Relaxed structures from a DFT study of these cases:
- N on O's site with added H near the interface of amorphous Al2O3 on bixbyite In2O3(001)
- N on O's site near the interface of amorphous Al2O3 on bixbyite In2O3(001)

They can include metastable forms and reference structures, such as a clean host or a free molecule. Learned potentials proposed many of the starting structures, and made any amorphous part.

A periodic cell (Al44In48NO137, charge +1, net moment 2 μB), relaxed in r2SCAN:
230
Lattice="10.1571 0 0 0 10.1571 0 0 0 26.5713" pbc="T T T"
O 6.505 4.039 0.119
O 1.971 4.532 0.266
O 3.885 9.474 0.345
In 2.682 7.773 0.943
In 7.883 2.7 1.112
In 0.092 4.968 1.072
In 7.605 7.761 1.136
In 0.218 9.837 1.059
In 5.294 0.578 1.245
In 2.71 2.798 1.226
In 5.349 5.437 1.249
O 9.319 1.248 2.09
O 1.201 6.445 2.139
O 6.314 9.103 2.13
O 4.205 4.041 2.226
O 4.008 6.798 2.331
O 1.723 9.174 2.407
O 3.664 1.347 2.54
O 8.745 4.144 2.477
O 6.793 6.347 2.519
O 9.076 8.666 2.463
O 6.508 1.75 2.621
O 1.375 3.641 2.676
In 7.829 0.13 3.314
In 2.656 5.255 3.307
In 0.482 7.772 3.641
In 9.976 2.685 3.671
In 5.517 7.769 3.658
In 4.918 2.686 3.753
In 2.66 0.166 3.978
In 7.792 5.235 4.048
O 1.345 1.714 4.826
O 6.439 3.692 4.821
O 9.106 6.823 4.799
O 4.003 8.735 4.753
O 6.79 9.204 4.85
O 8.74 1.28 4.864
O 3.655 4.152 4.903
O 1.73 6.366 4.884
O 6.317 6.452 5.234
O 1.246 9.122 5.205
O 4.094 1.347 5.272
O 9.205 4.044 5.257
In 0.15 0.508 6.211
In 2.681 2.717 6.208
In 7.772 2.708 6.214
In 5.216 4.912 6.226
In 0.154 5.603 6.208
In 2.669 7.794 6.205
In 7.754 7.793 6.195
In 5.224 9.976 6.19
O 6.327 1.374 7.173
O 1.264 4.071 7.196
O 4.095 6.452 7.196
O 9.183 9.134 7.181
O 3.637 9.218 7.543
O 1.711 1.298 7.574
O 9.105 1.743 7.636
O 6.79 4.135 7.554
O 8.73 6.376 7.553
O 6.411 8.762 7.616
O 4.014 3.674 7.67
O 1.337 6.846 7.66
In 7.741 0.184 8.379
In 2.68 5.257 8.415
In 0.484 2.736 8.736
In 4.872 7.802 8.731
In 5.561 2.713 8.757
In 9.937 7.796 8.751
In 2.676 0.188 9.092
In 7.759 5.259 9.077
O 6.414 6.835 9.843
O 6.784 1.293 9.935
O 4.005 1.746 9.934
O 9.103 3.687 9.866
O 1.322 8.772 9.916
O 8.701 9.23 9.931
O 1.701 4.171 9.979
O 3.642 6.381 9.962
O 1.227 1.407 10.322
O 6.351 4.076 10.297
O 9.19 6.46 10.336
O 4.094 9.158 10.3
In 0.034 10.08 11.249
In 5.196 0.534 11.303
In 2.659 2.716 11.32
In 7.754 2.737 11.268
In 0.123 4.908 11.292
In 5.248 5.607 11.281
In 2.718 7.792 11.274
In 7.721 7.797 11.283
O 4.127 4.038 12.18
O 6.286 9.142 12.232
O 9.125 1.402 12.376
O 1.219 6.484 12.395
N 1.76 9.385 12.494
O 6.387 1.82 12.63
O 8.724 4.15 12.632
O 6.782 6.387 12.624
O 9.129 8.769 12.642
O 1.334 3.697 12.729
O 4.021 6.854 12.694
O 3.573 1.306 12.834
In 7.653 0.14 13.434
In 2.722 5.28 13.407
In 4.908 2.744 13.85
In 9.963 2.778 13.896
In 0.308 7.663 13.871
In 5.484 7.753 13.947
In 7.807 5.296 14.158
In 2.543 0.187 14.355
O 3.739 4.178 14.818
O 8.85 6.95 14.923
O 6.958 8.968 14.892
O 4.121 9.059 14.981
O 1.031 1.562 15.115
O 6.681 3.578 15.091
O 5.757 1.244 15.207
O 8.632 1.151 15.189
O 0.944 9.144 15.16
O 9.299 4.168 15.336
O 6.031 6.131 15.278
O 2.167 6.317 15.315
Al 7.206 2.008 15.791
Al 10.067 0.264 16.048
Al 7.975 8.093 15.969
Al 4.76 0.118 16.1
O 3.297 1.137 16.267
Al 6.036 4.737 16.304
Al 3.077 4.853 16.316
O 1.569 3.89 16.459
Al 1.881 2.109 16.75
Al 10.149 4.721 16.751
Al 1.737 7.07 16.866
O 9.166 9.059 16.89
O 4.635 4.042 17.128
O 0.104 6.445 17.233
O 7.48 4.853 17.414
O 7.078 7.592 17.377
O 0.604 1.073 17.533
O 7.273 2.046 17.552
O 5.571 9.869 17.581
O 2.897 5.999 17.724
O 1.489 8.457 17.958
O 9.747 3.895 18.348
Al 9.864 8.148 18.348
Al 7.606 6.303 18.422
O 2.445 2.766 18.479
Al 7.989 3.423 18.451
Al 4.169 3.178 18.591
Al 5.856 8.274 18.588
Al 6.497 0.794 18.721
O 4.14 7.974 18.966
Al 0.757 0.713 19.277
Al 2.596 8.698 19.337
O 4.996 1.774 19.375
Al 1.098 3.586 19.384
O 6.202 6.564 19.394
Al 3.413 6.205 19.466
O 8.911 6.96 19.454
O 6.82 9.389 19.602
O 9.753 9.529 19.592
O 2.453 0.247 19.745
O 6.914 3.89 19.733
O 4.298 4.533 19.695
O 7.717 1.441 20.013
O 0.315 2.184 20.193
O 1.887 4.856 20.298
O 2.101 7.307 20.283
Al 5.96 5.297 20.616
Al 8.242 9.828 20.66
Al 3.945 0.992 20.781
Al 6.513 2.551 20.936
O 4.307 6.276 21.215
Al 8.585 6.784 21.267
O 3.117 2.455 21.525
Al 3.712 4.209 21.456
Al 9.303 2.267 21.601
O 5.559 1.211 21.737
O 7.33 5.67 21.733
Al 1.67 6.16 21.651
O 5.47 3.935 21.816
O 7.91 8.37 21.8
O 3.744 9.497 21.771
O 9.184 0.53 22.011
O 10.064 6.113 22.012
O 7.787 2.941 22.11
Al 4.006 7.726 22.212
O 0.177 3.395 22.527
O 2.536 4.666 22.729
Al 1.852 2.851 22.842
O 1.496 0.972 22.945
O 2.411 7.351 22.857
Al 6.954 4.225 23.102
Al 2.941 0 23.204
Al 0.014 0.07 23.404
Al 9.964 4.958 23.419
Al 6.962 8.292 23.351
Al 5.746 1.181 23.487
O 5.237 7.745 23.495
O 0.121 8.566 23.951
O 6.919 10.02 23.983
O 4.119 0.924 24.12
O 6.184 2.726 24.169
O 8.442 4.662 24.181
O 6.136 5.394 24.167
O 7.966 7.366 24.438
Al 1.767 7.705 24.542
O 1.689 3.139 24.618
O 0.871 5.873 24.564
O 2.507 9.353 24.656
O 9.505 1.058 24.778
Al 4.848 6.363 24.895
Al 2.351 4.871 25.147
O 4.134 4.591 25.328
Al 7.498 5.788 25.274
Al 7.939 0.358 25.379
O 3.151 6.815 25.44
Al 9.461 7.77 25.397
Al 0.483 2.25 25.578
Al 5.291 3.271 25.583
Al 3.241 0.476 25.752
O 6.036 6.742 26.29
O 0.891 8.074 26.322
O 8.624 9.15 26.306
O 4.236 2.011 26.432
O 1.605 1.168 26.532
O 6.954 1.18 26.518
O 8.804 6.342 26.548
O 9.606 3.228 26.558

A periodic cell (Al44In48NO137, charge +2, net moment 1 μB), relaxed in r2SCAN:
230
Lattice="10.1571 0 0 0 10.1571 0 0 0 26.5713" pbc="T T T"
O 6.525 4.039 0.109
O 1.972 4.54 0.253
O 3.884 9.46 0.341
In 2.676 7.762 0.925
In 0.089 4.971 1.042
In 0.216 9.829 1.046
In 7.887 2.697 1.104
In 7.598 7.752 1.126
In 5.292 0.568 1.236
In 2.709 2.798 1.201
In 5.336 5.427 1.22
O 9.318 1.239 2.086
O 1.192 6.439 2.129
O 6.311 9.097 2.132
O 4.205 4.033 2.212
O 4.002 6.791 2.319
O 1.717 9.164 2.403
O 3.663 1.342 2.527
O 8.752 4.14 2.47
O 6.781 6.336 2.511
O 9.069 8.658 2.458
O 6.512 1.74 2.617
O 1.383 3.63 2.665
In 7.829 0.121 3.299
In 2.652 5.249 3.276
In 9.979 2.679 3.647
In 0.476 7.768 3.621
In 5.511 7.756 3.639
In 4.919 2.68 3.727
In 2.655 0.161 3.954
In 7.791 5.231 4.028
O 4.004 8.731 4.745
O 1.34 1.703 4.809
O 6.437 3.689 4.805
O 9.102 6.825 4.804
O 8.741 1.264 4.864
O 3.654 4.152 4.885
O 1.73 6.359 4.865
O 6.798 9.196 4.853
O 9.204 4.037 5.249
O 6.32 6.45 5.232
O 1.238 9.112 5.206
O 4.096 1.342 5.257
In 0.148 0.5 6.196
In 2.683 2.713 6.167
In 7.77 2.697 6.181
In 5.212 4.907 6.195
In 0.156 5.603 6.174
In 2.666 7.785 6.173
In 7.749 7.786 6.191
In 5.228 9.971 6.158
O 6.325 1.365 7.155
O 1.272 4.078 7.166
O 4.092 6.448 7.177
O 9.18 9.133 7.228
O 1.708 1.304 7.543
O 6.789 4.12 7.53
O 3.644 9.214 7.536
O 9.098 1.739 7.643
O 8.739 6.371 7.565
O 1.343 6.836 7.643
O 6.409 8.759 7.629
O 4.008 3.67 7.653
In 7.727 0.18 8.359
In 2.682 5.252 8.383
In 5.559 2.706 8.715
In 0.483 2.783 8.674
In 4.837 7.802 8.701
In 9.956 7.771 8.74
In 2.693 0.202 9.042
In 7.759 5.231 9.041
O 6.378 6.806 9.783
O 6.787 1.284 9.917
O 4.014 1.739 9.905
O 9.109 3.697 9.862
O 3.612 6.392 9.943
O 1.308 8.808 9.889
O 1.702 4.202 9.982
O 8.679 9.204 10.009
O 1.261 1.487 10.237
O 6.341 4.076 10.269
O 9.181 6.475 10.377
O 4.041 9.147 10.355
In 0.017 0.081 11.039
In 7.737 2.746 11.239
In 5.216 5.603 11.227
In 2.616 7.773 11.232
In 7.638 7.753 11.184
In 5.187 0.531 11.277
In 2.679 2.713 11.298
In 0.13 4.891 11.311
O 4.135 4.037 12.157
O 6.422 9.176 12.194
O 9.044 1.322 12.352
O 1.252 6.458 12.427
O 6.324 1.879 12.579
O 8.738 4.089 12.635
O 6.779 6.38 12.578
O 1.345 3.64 12.742
O 3.997 6.92 12.653
N 1.147 9.492 12.7
O 3.572 1.263 12.815
O 10.11 8.94 13.11
In 2.782 5.237 13.356
In 7.504 0.309 13.52
In 4.861 2.709 13.868
In 9.991 2.704 13.929
In 5.518 7.72 13.92
In 7.812 5.252 14.135
In 2.546 0.036 14.311
In 0.557 7.281 14.303
O 3.823 4.242 14.818
O 8.794 6.957 14.842
O 7.01 8.943 14.819
O 4.206 9.062 14.948
O 5.877 1.209 15.128
O 1.056 1.385 15.101
O 6.708 3.568 15.095
O 8.684 1.167 15.203
O 6.062 6.121 15.24
O 9.393 4.21 15.301
O 2.184 6.295 15.281
O 1.265 8.849 15.587
Al 7.267 2.033 15.827
Al 7.975 8.084 15.95
Al 0.033 0.141 16.114
Al 4.807 0.157 16.054
O 3.382 1.2 16.2
Al 6.033 4.732 16.285
Al 3.108 4.897 16.328
O 1.633 3.869 16.429
Al 1.939 2.082 16.766
Al 0.072 4.738 16.755
Al 1.812 7.311 16.84
O 9.159 9.03 16.886
O 4.642 4.052 17.138
O 0.204 6.485 17.148
O 7.047 7.608 17.347
O 7.485 4.865 17.382
O 0.659 1.044 17.549
O 5.645 9.94 17.519
O 7.295 2.082 17.568
O 3.047 6.177 17.632
O 1.434 8.475 18.16
O 9.775 3.912 18.328
Al 7.503 6.298 18.407
Al 9.829 8.131 18.386
O 2.445 2.762 18.482
Al 8.01 3.465 18.457
Al 5.857 8.371 18.523
Al 4.16 3.202 18.608
Al 6.507 0.838 18.733
O 4.157 8.173 18.957
Al 0.73 0.677 19.305
O 6.008 6.518 19.265
O 4.989 1.794 19.378
Al 1.085 3.542 19.417
Al 3.744 6.378 19.381
O 8.829 6.936 19.423
Al 2.581 8.713 19.48
O 6.809 9.408 19.59
O 9.691 9.521 19.616
O 6.906 3.926 19.717
O 4.238 4.573 19.694
O 2.417 0.27 19.821
O 7.692 1.457 20.023
O 0.262 2.156 20.188
O 2.255 7.189 20.277
O 1.815 4.699 20.457
Al 5.946 5.311 20.644
Al 8.206 9.851 20.685
Al 3.945 0.994 20.799
Al 6.499 2.571 20.936
O 4.44 6.346 21.216
Al 8.589 6.797 21.273
Al 3.653 4.187 21.43
O 3.115 2.435 21.549
Al 9.302 2.276 21.632
Al 1.692 6.114 21.637
O 5.562 1.208 21.735
O 7.326 5.694 21.703
O 5.444 3.934 21.791
O 7.888 8.376 21.797
O 3.735 9.485 21.767
O 9.156 0.539 22.033
O 10.071 6.129 21.999
O 7.781 2.969 22.097
Al 4.021 7.724 22.237
O 0.181 3.39 22.563
O 2.597 4.665 22.804
O 2.41 7.338 22.841
O 1.483 0.964 22.947
Al 1.86 2.844 22.867
Al 6.934 4.217 23.111
Al 2.928 10.151 23.202
Al 0.003 0.065 23.411
Al 9.951 4.97 23.413
Al 6.953 8.296 23.362
Al 5.737 1.177 23.488
O 5.229 7.767 23.537
O 0.116 8.558 23.943
O 6.917 10.024 23.984
O 4.112 0.914 24.115
O 6.171 2.729 24.16
O 8.427 4.666 24.169
O 6.123 5.404 24.151
O 7.965 7.362 24.431
Al 1.76 7.691 24.523
O 1.714 3.117 24.639
O 0.863 5.87 24.558
O 2.501 9.339 24.651
O 9.503 1.051 24.788
Al 4.847 6.374 24.898
Al 2.37 4.867 25.124
Al 7.489 5.786 25.268
Al 7.936 0.354 25.381
O 4.158 4.6 25.392
O 3.143 6.805 25.423
Al 9.458 7.764 25.392
Al 0.487 2.24 25.578
Al 5.298 3.26 25.593
Al 3.237 0.461 25.747
O 6.042 6.747 26.287
O 0.884 8.07 26.319
O 8.617 9.143 26.304
O 4.239 1.997 26.428
O 1.604 1.154 26.535
O 6.948 1.181 26.514
O 8.8 6.336 26.54
O 9.608 3.221 26.552

A periodic cell (Al44In48NO137, charge +3, net moment 2 μB), relaxed in r2SCAN:
230
Lattice="10.1571 0 0 0 10.1571 0 0 0 26.5713" pbc="T T T"
O 6.7 4.12 0.058
O 2.125 4.543 0.167
O 3.9 9.347 0.316
In 0.179 4.947 0.99
In 2.636 7.719 0.958
In 0.212 9.796 1.058
In 7.953 2.709 1.157
In 2.746 2.761 1.171
In 5.297 5.396 1.161
In 7.617 7.713 1.168
In 5.263 0.496 1.281
O 9.318 1.221 2.076
O 1.206 6.406 2.11
O 6.324 9.07 2.134
O 4.25 3.972 2.188
O 3.993 6.742 2.302
O 1.712 9.126 2.404
O 3.659 1.295 2.533
O 8.812 4.149 2.473
O 6.754 6.285 2.49
O 9.08 8.637 2.464
O 6.523 1.713 2.584
O 1.401 3.61 2.591
In 7.836 0.103 3.321
In 2.674 5.207 3.28
In 0.477 7.729 3.635
In 5.506 7.711 3.64
In 4.929 2.642 3.736
In 10.008 2.677 3.656
In 2.648 0.131 3.97
In 7.789 5.204 4.021
O 3.996 8.695 4.725
O 1.346 1.691 4.809
O 6.445 3.657 4.796
O 1.725 6.326 4.846
O 9.097 6.796 4.794
O 6.789 9.167 4.839
O 8.754 1.253 4.856
O 3.658 4.115 4.87
O 9.209 4.013 5.242
O 6.319 6.418 5.22
O 1.231 9.092 5.201
O 4.089 1.314 5.253
In 0.145 0.479 6.207
In 2.685 2.689 6.185
In 7.774 2.678 6.189
In 5.213 4.88 6.197
In 0.151 5.573 6.183
In 2.659 7.755 6.172
In 7.744 7.759 6.187
In 5.217 9.941 6.156
O 6.314 1.347 7.141
O 1.266 4.047 7.171
O 4.082 6.418 7.165
O 9.166 9.111 7.211
O 6.787 4.097 7.526
O 3.621 9.194 7.509
O 1.699 1.287 7.559
O 9.096 1.714 7.647
O 4.008 3.652 7.645
O 8.728 6.343 7.553
O 1.332 6.807 7.632
O 6.394 8.731 7.603
In 7.7 0.159 8.341
In 2.671 5.227 8.392
In 0.484 2.748 8.7
In 5.551 2.689 8.722
In 9.942 7.744 8.73
In 4.823 7.783 8.684
In 2.681 0.174 9.049
In 7.75 5.21 9.043
O 6.352 6.774 9.764
O 6.78 1.273 9.909
O 3.991 1.731 9.905
O 9.105 3.675 9.866
O 3.59 6.383 9.939
O 1.256 8.823 9.861
O 1.695 4.155 9.982
O 8.607 9.159 9.971
O 1.235 1.427 10.306
O 6.334 4.06 10.271
O 4.083 9.141 10.292
O 9.158 6.455 10.369
In 10.091 0.021 11.006
In 7.739 2.732 11.237
In 5.203 5.592 11.232
In 7.586 7.73 11.164
In 2.643 7.796 11.225
In 5.178 0.531 11.271
In 2.67 2.689 11.322
In 0.122 4.873 11.31
O 4.119 4.039 12.16
O 6.402 9.175 12.205
O 9.036 1.27 12.357
O 1.223 6.409 12.409
O 6.325 1.895 12.571
O 6.784 6.373 12.578
O 8.737 4.067 12.653
O 4.022 6.888 12.661
N 1.791 9.196 12.71
O 3.615 1.317 12.842
O 1.343 3.622 12.757
O 0.408 9.114 12.802
In 2.761 5.241 13.353
In 7.451 0.343 13.538
In 9.98 2.73 13.95
In 4.887 2.776 13.853
In 5.499 7.739 13.93
In 7.851 5.3 14.135
In 0.589 7.389 14.185
In 2.595 0.134 14.385
O 3.859 4.324 14.83
O 8.837 7.068 14.759
O 6.988 8.979 14.834
O 4.214 9.085 15.019
O 5.877 1.26 15.14
O 1.063 1.441 15.13
O 6.712 3.61 15.088
O 8.685 1.211 15.203
O 9.389 4.258 15.332
O 6.132 6.178 15.259
O 2.133 6.342 15.272
O 1.192 8.908 15.543
Al 7.274 2.083 15.834
Al 7.979 8.116 15.939
Al 0.015 0.191 16.124
Al 4.821 0.205 16.077
O 3.386 1.248 16.263
Al 6.032 4.77 16.276
Al 3.105 4.957 16.326
O 1.638 3.923 16.448
Al 1.925 2.14 16.796
Al 0.074 4.791 16.782
Al 1.769 7.359 16.798
O 9.128 9.086 16.899
O 4.642 4.114 17.159
O 0.168 6.542 17.19
O 7.047 7.647 17.35
O 7.486 4.895 17.387
O 5.668 9.998 17.53
O 0.634 1.107 17.567
O 7.314 2.132 17.577
O 3.036 6.242 17.616
O 1.415 8.556 18.093
O 9.795 3.982 18.388
Al 7.467 6.327 18.402
Al 9.81 8.164 18.369
O 2.428 2.836 18.527
Al 8.021 3.515 18.474
Al 5.866 8.435 18.504
Al 4.154 3.252 18.621
Al 6.521 0.887 18.734
O 4.168 8.235 18.945
O 5.952 6.533 19.245
Al 0.716 0.726 19.316
Al 3.789 6.433 19.34
O 4.995 1.844 19.382
O 8.778 6.969 19.437
Al 2.575 8.773 19.388
Al 1.096 3.592 19.5
O 6.815 9.446 19.595
O 9.698 9.548 19.63
O 6.899 3.978 19.727
O 4.197 4.608 19.726
O 2.414 0.311 19.797
O 7.696 1.497 20.024
O 0.262 2.196 20.235
O 2.209 7.24 20.163
Al 5.892 5.322 20.634
O 1.812 4.715 20.656
Al 8.207 9.894 20.679
Al 3.926 1.024 20.781
Al 6.494 2.598 20.926
O 4.399 6.376 21.213
Al 8.491 6.826 21.26
O 3.084 2.435 21.544
Al 3.614 4.217 21.508
Al 1.536 6.294 21.49
O 5.553 1.216 21.718
Al 9.306 2.312 21.678
O 5.426 3.944 21.796
O 7.209 5.767 21.76
O 7.881 8.422 21.8
O 3.708 9.489 21.755
O 9.974 6.15 21.973
O 9.127 0.572 22.054
O 7.78 3.035 22.082
Al 3.977 7.743 22.209
O 0.204 3.397 22.64
O 2.342 7.303 22.764
Al 1.895 2.799 22.939
O 1.461 0.926 22.964
Al 6.842 4.224 23.106
O 2.81 4.476 23.082
Al 2.908 10.129 23.195
Al 10.127 0.048 23.415
Al 9.883 4.976 23.409
Al 6.98 8.335 23.352
Al 5.71 1.162 23.46
O 5.232 7.841 23.498
O 0.062 8.533 23.944
O 6.905 10.038 23.999
O 4.1 0.87 24.121
O 6.177 2.708 24.127
O 8.322 4.702 24.146
O 5.917 5.347 24.258
O 0.862 5.809 24.511
O 7.874 7.324 24.458
Al 1.717 7.603 24.495
O 2.523 9.237 24.614
O 1.755 2.987 24.709
O 9.487 1.032 24.805
Al 4.917 6.678 24.879
Al 2.476 4.778 24.959
O 3.188 6.67 25.276
Al 7.903 0.396 25.394
Al 7.429 5.693 25.379
Al 9.393 7.759 25.394
Al 0.505 2.164 25.602
O 4.296 4.382 25.601
Al 3.236 0.366 25.743
Al 5.534 3.006 25.731
O 6.029 6.805 26.312
O 0.878 8.002 26.285
O 8.571 9.168 26.32
O 6.869 1.361 26.417
O 4.269 1.874 26.466
O 8.798 6.323 26.543
O 1.611 1.055 26.55
O 9.668 3.209 26.555

A periodic cell (Al44In48NO137, charge +1), relaxed in r2SCAN:
230
Lattice="10.1571 0 0 0 10.1571 0 0 0 26.5713" pbc="T T T"
O 6.514 4.034 0.113
O 1.96 4.531 0.24
O 3.877 9.458 0.341
In 2.667 7.759 0.929
In 0.086 4.965 1.048
In 7.879 2.694 1.112
In 7.595 7.749 1.132
In 0.21 9.827 1.053
In 5.283 0.567 1.244
In 2.703 2.799 1.206
In 5.334 5.427 1.228
O 9.312 1.239 2.086
O 1.188 6.439 2.126
O 6.306 9.096 2.131
O 4.199 4.032 2.214
O 3.999 6.791 2.317
O 1.714 9.165 2.404
O 3.656 1.343 2.531
O 8.744 4.14 2.472
O 6.778 6.335 2.513
O 9.066 8.657 2.46
O 6.503 1.739 2.62
O 1.372 3.636 2.66
In 7.824 0.121 3.31
In 2.65 5.25 3.286
In 0.475 7.766 3.631
In 5.508 7.758 3.649
In 4.914 2.682 3.741
In 9.975 2.679 3.657
In 2.653 0.162 3.968
In 7.787 5.231 4.04
O 3.999 8.732 4.744
O 1.341 1.709 4.81
O 6.435 3.689 4.813
O 9.097 6.824 4.803
O 8.74 1.269 4.862
O 3.653 4.154 4.889
O 1.729 6.364 4.86
O 6.789 9.195 4.853
O 9.204 4.037 5.25
O 6.314 6.449 5.232
O 1.237 9.115 5.206
O 4.095 1.344 5.262
In 0.149 0.504 6.207
In 2.683 2.72 6.187
In 7.77 2.698 6.199
In 5.21 4.913 6.216
In 0.156 5.599 6.188
In 2.667 7.785 6.189
In 7.741 7.787 6.205
In 5.227 9.974 6.18
O 6.33 1.369 7.164
O 1.272 4.075 7.179
O 4.094 6.455 7.195
O 9.169 9.137 7.21
O 1.715 1.306 7.54
O 6.794 4.129 7.537
O 3.645 9.221 7.527
O 9.104 1.74 7.64
O 8.732 6.374 7.56
O 1.334 6.823 7.623
O 6.404 8.761 7.639
O 4.012 3.683 7.66
In 7.739 0.177 8.385
In 2.68 5.269 8.419
In 5.564 2.717 8.735
In 0.494 2.764 8.698
In 4.822 7.819 8.741
In 9.959 7.784 8.736
In 2.688 0.198 9.052
In 7.762 5.243 9.059
O 6.381 6.818 9.795
O 1.313 8.82 9.791
O 6.795 1.298 9.919
O 4.022 1.743 9.898
O 9.114 3.695 9.858
O 1.714 4.176 9.983
O 3.581 6.435 9.978
O 8.699 9.215 10.014
O 1.257 1.467 10.258
O 6.35 4.088 10.284
O 4.066 9.167 10.35
O 9.191 6.463 10.357
In 0.099 10.155 11.136
In 7.764 2.742 11.244
In 5.211 5.629 11.241
In 7.675 7.759 11.19
In 5.204 0.539 11.287
In 2.689 2.686 11.31
In 0.144 4.873 11.31
In 2.581 7.864 11.325
O 4.15 4.031 12.155
O 6.442 9.179 12.192
O 9.09 1.328 12.355
O 1.255 6.359 12.412
O 6.373 1.876 12.589
O 8.757 4.089 12.643
O 6.817 6.39 12.582
N 1.472 9.336 12.605
O 4.028 6.896 12.674
O 3.636 1.284 12.812
O 1.367 3.593 12.753
O 10.13 8.9 12.944
In 2.788 5.222 13.351
In 7.562 0.293 13.504
In 4.895 2.725 13.856
In 10.002 2.695 13.931
In 5.525 7.735 13.918
In 7.845 5.268 14.139
In 0.578 7.356 14.182
In 2.525 0.043 14.259
O 3.855 4.271 14.826
O 7.042 8.936 14.806
O 8.856 6.942 14.881
O 4.201 9.08 14.949
O 5.885 1.215 15.13
O 1.066 1.392 15.12
O 6.713 3.574 15.089
O 8.694 1.159 15.213
O 6.093 6.14 15.242
O 9.382 4.18 15.329
O 2.138 6.294 15.274
O 1.234 8.849 15.584
Al 7.277 2.034 15.818
Al 7.995 8.074 15.944
Al 4.793 0.18 16.042
Al 0.034 0.135 16.114
O 3.388 1.229 16.221
Al 6.019 4.738 16.262
Al 3.101 4.925 16.318
O 1.638 3.883 16.444
Al 1.931 2.085 16.758
Al 0.074 4.756 16.754
Al 1.783 7.332 16.801
O 9.15 9.034 16.905
O 4.64 4.07 17.146
O 0.197 6.491 17.211
O 7.037 7.621 17.342
O 7.468 4.875 17.378
O 5.64 9.961 17.511
O 0.652 1.046 17.554
O 7.301 2.089 17.567
O 3.056 6.213 17.612
O 1.432 8.489 18.148
O 9.769 3.918 18.331
Al 8.003 3.486 18.439
Al 7.474 6.306 18.397
Al 9.83 8.106 18.377
O 2.437 2.758 18.492
Al 5.851 8.4 18.494
Al 4.149 3.204 18.597
Al 6.511 0.847 18.723
O 4.163 8.198 18.96
O 5.967 6.504 19.244
Al 0.725 0.665 19.299
O 4.992 1.804 19.386
Al 1.074 3.535 19.412
Al 3.78 6.393 19.353
O 8.793 6.934 19.429
Al 2.575 8.709 19.462
O 6.806 9.411 19.579
O 9.692 9.503 19.627
O 6.902 3.923 19.715
O 4.222 4.572 19.694
O 2.412 0.263 19.828
O 7.69 1.45 20.033
O 0.255 2.145 20.187
O 2.263 7.182 20.262
O 1.798 4.683 20.472
Al 5.931 5.301 20.637
Al 8.202 9.842 20.678
Al 3.934 0.991 20.794
Al 6.483 2.566 20.927
O 4.441 6.347 21.217
Al 8.57 6.794 21.266
Al 3.632 4.184 21.422
Al 9.28 2.268 21.616
O 3.104 2.428 21.553
Al 1.682 6.118 21.619
O 5.55 1.204 21.738
O 7.309 5.69 21.7
O 5.429 3.929 21.788
O 7.871 8.373 21.797
O 3.732 9.484 21.776
O 9.143 0.534 22.036
O 10.058 6.131 21.99
O 7.763 2.965 22.096
Al 4.011 7.722 22.232
O 0.162 3.383 22.556
O 2.589 4.659 22.812
O 2.398 7.335 22.832
O 1.473 0.959 22.949
Al 1.843 2.839 22.859
Al 6.921 4.216 23.104
Al 2.921 10.151 23.203
Al 10.149 0.064 23.41
Al 9.942 4.967 23.402
Al 6.94 8.296 23.361
Al 5.727 1.177 23.487
O 5.217 7.765 23.539
O 0.107 8.557 23.943
O 6.905 10.023 23.988
O 4.103 0.913 24.12
O 6.162 2.728 24.162
O 8.418 4.669 24.161
O 6.115 5.402 24.15
O 7.955 7.364 24.43
Al 1.751 7.687 24.518
O 1.698 3.11 24.632
O 0.851 5.867 24.551
O 2.494 9.335 24.65
O 9.492 1.047 24.79
Al 4.837 6.369 24.898
Al 2.36 4.858 25.109
Al 7.482 5.787 25.264
Al 7.926 0.351 25.384
O 4.147 4.594 25.385
O 3.133 6.801 25.418
Al 9.45 7.762 25.392
Al 0.476 2.237 25.58
Al 5.289 3.257 25.595
Al 3.229 0.458 25.748
O 6.033 6.742 26.286
O 0.876 8.068 26.317
O 8.608 9.141 26.305
O 4.23 1.995 26.43
O 1.595 1.151 26.534
O 6.939 1.179 26.516
O 8.792 6.334 26.538
O 9.596 3.219 26.551
